Relaxed structures: P-3m1 CaMg2Bi2(0001) on I41/a BaWO4(001)

5 cells of CaMg2Bi2(0001) on 3 of BaWO4(001), with [1-100] along [110]; the film is strained by +0.5% and −3.3% in the plane and +1.0% along its normal. The learned potential PET-MAD placed the film on the substrate, for up to three pairs of terminations. DFT then relaxed up to 6 Å on each side of the interface, with the rest of the substrate held and the rest of the film rigid, and the same atoms of each slab alone.

The interface (18 Ba, 30 Bi, 15 Ca, 30 Mg, 72 O and 18 W atoms), relaxed in r2SCAN+rVV10:
183
Lattice="5.609 5.609 0 -11.2181 5.609 0 0 0 53.76" pbc="T T F"
O -1.224 2.014 6.656
O -4.401 3.602 6.655
O 1.208 3.602 6.655
O -6.833 7.623 6.656
O -1.224 7.623 6.656
O -4.401 9.211 6.655
Ba -8.413 5.607 7.576
Ba -2.804 5.607 7.576
Ba 2.805 5.607 7.576
W -0.004 2.802 7.66
W -5.613 8.411 7.66
W -0.004 8.411 7.66
O 0.81 1.493 8.595
O -6.423 4.106 8.606
O -0.814 4.106 8.606
O -4.799 7.102 8.595
O 0.81 7.102 8.595
O -6.423 9.715 8.606
O -2.076 1.507 9.731
O -3.533 4.098 9.73
O 2.076 4.098 9.73
O -7.685 7.116 9.731
O -2.076 7.116 9.731
O -3.533 9.707 9.73
Ba 0.001 0 10.717
W -2.804 2.803 10.719
Ba -5.608 5.609 10.717
Ba 0.001 5.609 10.717
W -8.413 8.412 10.719
W -2.804 8.412 10.719
O -4.1 2.088 11.717
O 1.509 2.088 11.717
O -1.509 3.521 11.717
O -4.1 7.697 11.717
O -7.118 9.13 11.717
O -1.509 9.13 11.717
O -9.709 4.892 12.857
O -4.1 4.892 12.857
O 1.509 4.892 12.857
O -7.118 6.326 12.857
O -1.509 6.326 12.857
O 4.1 6.326 12.857
Ba -5.609 2.804 13.857
Ba 0 2.804 13.857
W -8.414 5.609 13.857
W -2.804 5.609 13.857
W 2.804 5.609 13.857
Ba -5.609 8.414 13.857
O -7.697 4.314 14.857
O -2.088 4.314 14.857
O 3.521 4.314 14.857
O -9.13 6.904 14.857
O -3.521 6.904 14.857
O 2.088 6.904 14.857
O -0.717 1.295 15.997
O -4.892 4.314 15.997
O 0.717 4.314 15.997
O -6.326 6.904 15.997
O -0.717 6.904 15.997
O -4.892 9.923 15.997
W 0 0 16.997
Ba -2.804 2.804 16.997
Ba 2.804 2.804 16.997
W -5.609 5.609 16.997
W 0 5.609 16.997
Ba -2.804 8.414 16.997
O -6.904 4.892 17.997
O -1.295 4.892 17.997
O 4.314 4.892 17.997
O -9.923 6.326 17.997
O -4.314 6.326 17.997
O 1.295 6.326 17.997
O -1.295 2.088 19.137
O -4.314 3.521 19.137
O 1.295 3.521 19.137
O -6.904 7.697 19.137
O -1.295 7.697 19.137
O -4.314 9.13 19.137
W -5.61 2.821 20.121
W 0.004 2.788 20.147
Ba 2.802 5.596 20.123
W -5.611 8.409 20.13
Ba -8.401 5.603 20.177
Ba -2.804 5.643 20.161
O 0.705 1.455 21.121
O -0.804 4.037 21.136
O -6.332 4.129 21.079
O -4.892 7.098 21.079
O 0.665 7.106 21.125
O -6.271 9.727 21.153
O 1.766 3.923 22.103
O -3.597 3.975 22.103
O -2.029 1.408 22.282
O -7.48 7.342 22.251
O -2.508 6.864 22.712
O -3.17 9.831 22.672
W -2.748 2.802 23.141
W 2.718 2.866 23.168
Ba -5.556 5.561 23.267
Ba -0.119 5.8 23.259
Ba -5.532 11.077 23.331
W -2.795 8.387 23.658
O -0.975 8.571 24.037
O -1.504 3.654 24.114
O 1.707 1.837 24.225
O -3.978 2.155 24.229
O 3.609 4.027 24.206
O -4.506 7.882 24.213
Mg 0.141 8.341 25.684
Mg -1.428 3.824 26.131
Mg 3.152 4.779 26.106
Mg -9.24 6.583 26.105
Mg -4.779 7.573 26.16
Bi -2.721 9.42 26.597
Bi -3.993 4.856 26.81
Bi 0.54 5.731 26.876
Bi -0.7 1.223 26.953
Bi -7.274 8.009 27.362
Ca -3.254 2.075 28.828
Ca -2.066 6.577 28.753
Ca 1.215 3.199 28.913
Ca -6.468 5.373 28.869
Ca -5.421 10.002 28.906
Bi -1.35 3.963 30.715
Bi 3.15 5.085 30.743
Bi -9.155 6.194 30.738
Bi -4.665 7.325 30.719
Bi -0.212 8.425 30.714
Mg -0.55 1.365 31.746
Mg -3.916 4.73 31.746
Mg 0.572 5.852 31.746
Mg -7.281 8.096 31.746
Mg -2.794 9.217 31.746
Mg -1.334 3.938 33.702
Mg 3.153 5.059 33.702
Mg -9.187 6.181 33.702
Mg -4.699 7.303 33.702
Mg -0.212 8.425 33.702
Bi -0.565 1.344 34.718
Bi -3.93 4.71 34.718
Bi 0.557 5.831 34.718
Bi -7.296 8.075 34.718
Bi -2.809 9.197 34.718
Ca -3.186 2.09 36.588
Ca 1.301 3.212 36.588
Ca -6.551 5.455 36.588
Ca -2.064 6.577 36.588
Ca -5.43 9.943 36.588
Bi -1.319 3.959 38.456
Bi 3.168 5.08 38.456
Bi -9.172 6.202 38.456
Bi -4.685 7.324 38.456
Bi -0.197 8.446 38.456
Mg -0.55 1.365 39.472
Mg -3.916 4.73 39.472
Mg 0.572 5.852 39.472
Mg -7.281 8.096 39.472
Mg -2.794 9.217 39.472
Mg -1.334 3.938 41.428
Mg 3.153 5.059 41.428
Mg -9.187 6.181 41.428
Mg -4.699 7.303 41.428
Mg -0.212 8.425 41.428
Bi -0.565 1.344 42.444
Bi -3.93 4.71 42.444
Bi 0.557 5.831 42.444
Bi -7.296 8.075 42.444
Bi -2.809 9.197 42.444
Ca -3.172 2.098 44.324
Ca 1.315 3.22 44.324
Ca -6.537 5.463 44.324
Ca -2.05 6.585 44.324
Ca -5.416 9.951 44.324
Bi -1.31 3.964 46.311
Bi 3.177 5.086 46.311
Bi -9.162 6.208 46.311
Bi -4.675 7.33 46.311
Bi -0.188 8.452 46.311
Mg -0.537 1.377 46.987
Mg -3.903 4.742 46.987
Mg 0.584 5.864 46.987
Mg -7.268 8.107 46.987
Mg -2.781 9.229 46.987

The strained slab of P-3m1 CaMg2Bi2(0001) alone (30 Bi, 15 Ca and 30 Mg atoms), relaxed in r2SCAN+rVV10:
75
Lattice="5.609 5.609 0 -11.2181 5.609 0 0 0 34.56" pbc="T T F"
Mg -1.355 3.999 6.879
Mg 3.132 5.12 6.882
Mg -9.209 6.243 6.881
Mg -4.723 7.362 6.881
Mg -0.234 8.484 6.879
Bi -0.58 1.408 7.557
Bi -3.946 4.771 7.56
Bi 0.544 5.894 7.562
Bi -7.31 8.138 7.567
Bi -2.823 9.259 7.557
Ca -3.201 2.14 9.545
Ca 1.285 3.263 9.547
Ca -6.566 5.504 9.546
Ca -2.08 6.628 9.544
Ca -5.444 9.993 9.541
Bi -1.325 4.02 11.421
Bi 3.163 5.142 11.421
Bi -9.177 6.264 11.42
Bi -4.691 7.386 11.421
Bi -0.203 8.507 11.421
Mg -0.551 1.43 12.44
Mg -3.916 4.796 12.44
Mg 0.571 5.918 12.44
Mg -7.282 8.161 12.44
Mg -2.795 9.283 12.44
Mg -1.335 4.003 14.396
Mg 3.152 5.125 14.396
Mg -9.187 6.247 14.396
Mg -4.7 7.369 14.396
Mg -0.213 8.49 14.396
Bi -0.566 1.41 15.412
Bi -3.931 4.775 15.412
Bi 0.556 5.897 15.412
Bi -7.297 8.141 15.412
Bi -2.809 9.262 15.412
Ca -3.187 2.156 17.282
Ca 1.3 3.277 17.282
Ca -6.552 5.521 17.282
Ca -2.065 6.643 17.282
Ca -5.431 10.008 17.282
Bi -1.32 4.024 19.151
Bi 3.167 5.146 19.151
Bi -9.173 6.268 19.151
Bi -4.686 7.39 19.151
Bi -0.198 8.511 19.151
Mg -0.551 1.43 20.167
Mg -3.916 4.796 20.167
Mg 0.571 5.918 20.167
Mg -7.282 8.161 20.167
Mg -2.795 9.283 20.167
Mg -1.335 4.003 22.122
Mg 3.152 5.125 22.122
Mg -9.187 6.247 22.122
Mg -4.7 7.369 22.122
Mg -0.213 8.49 22.122
Bi -0.566 1.41 23.138
Bi -3.931 4.775 23.138
Bi 0.556 5.897 23.138
Bi -7.297 8.141 23.138
Bi -2.809 9.262 23.138
Ca -3.173 2.164 25.018
Ca 1.314 3.285 25.018
Ca -6.538 5.529 25.018
Ca -2.051 6.651 25.018
Ca -5.417 10.016 25.018
Bi -5.798 2.908 27.006
Bi -1.311 4.03 27.006
Bi 3.176 5.152 27.006
Bi -9.163 6.274 27.006
Bi -4.676 7.395 27.006
Mg -0.538 1.442 27.681
Mg -3.904 4.808 27.681
Mg 0.583 5.929 27.681
Mg -7.269 8.173 27.681
Mg -2.782 9.295 27.681
